Relaxed crystal structures

Sn3Ir2Te3 (R-3), relaxed in r2SCAN:
{"group": "R-3", "cell": {"a": 13.356, "c": 8.118}, "sites": [["Ir", "3b", 0, 0, 0.5], ["Ir", "9d", 0.5, 0, 0.5], ["Sn", "18f", 0.16, 0.9971, 0.3242], ["Te", "18f", 0.0635, 0.7846, 0.1265]]}

Pt2Sn3Sb3 (R-3), relaxed in r2SCAN:
{"group": "R-3", "cell": {"a": 13.303, "c": 8.205}, "sites": [["Pt", "3b", 0, 0, 0.5], ["Pt", "9d", 0.5, 0, 0.5], ["Sn", "18f", 0.1651, 0.9876, 0.3341], ["Sb", "18f", 0.0635, 0.7843, 0.1257]]}

Pt2Sn3Bi3 (R-3), relaxed in r2SCAN:
{"group": "R-3", "cell": {"a": 13.612, "c": 8.373}, "sites": [["Pt", "3b", 0, 0, 0.5], ["Pt", "9d", 0.5, 0, 0.5], ["Sn", "18f", 0.1654, 0.997, 0.3316], ["Bi", "18f", 0.066, 0.7853, 0.132]]}

Ir2Sn3Bi3 (R-3), relaxed in r2SCAN:
{"group": "R-3", "cell": {"a": 13.48, "c": 8.384}, "sites": [["Ir", "3b", 0, 0, 0.5], ["Ir", "9d", 0.5, 0, 0.5], ["Sn", "18f", 0.1628, 1.0005, 0.3272], ["Bi", "18f", 0.0636, 0.7872, 0.1245]]}

Pt4Sn6Bi3Sb3 (R3), relaxed in r2SCAN:
{"group": "R3", "cell": {"a": 13.443, "c": 8.301}, "sites": [["Pt", "3a", 0, 0, 0.5], ["Pt", "9b", 0.5065, 0.0021, 0.5088], ["Sn", "9b", 0.1634, 0.9894, 0.3316], ["Sn", "9b", 0.832, 0.0052, 0.6641], ["Sb", "9b", 0.0658, 0.7832, 0.1326], ["Bi", "9b", 0.9365, 0.2126, 0.8761]]}

PtAuSn3Sb3 (P-1), relaxed in r2SCAN:
{"group": "P-1", "cell": {"a": 8.241, "b": 8.257, "c": 8.255, "alpha": 109.71, "beta": 109.49, "gamma": 109.49}, "sites": [["Au", "1h", 0.5, 0.5, 0.5], ["Au", "1d", 0.5, 0, 0], ["Pt", "1c", 0, 0.5, 0], ["Pt", "1b", 0, 0, 0.5], ["Sn", "2i", 0.4985, 0.1526, 0.3487], ["Sn", "2i", 0.3374, 0.4931, 0.1503], ["Sn", "2i", 0.15, 0.3371, 0.4928], ["Sb", "2i", 0.1886, 0.8472, 0.3416], ["Sb", "2i", 0.3425, 0.1966, 0.8436], ["Sb", "2i", 0.8541, 0.3524, 0.196]]}

LaAuSn (F-43m), no spin, relaxed in r2SCAN:
{"group": "F-43m", "cell": {"a": 6.968}, "sites": [["La", "4a", 0, 0, 0], ["Sn", "4b", 0.5, 0.5, 0.5], ["Au", "4c", 0.25, 0.25, 0.25]]}
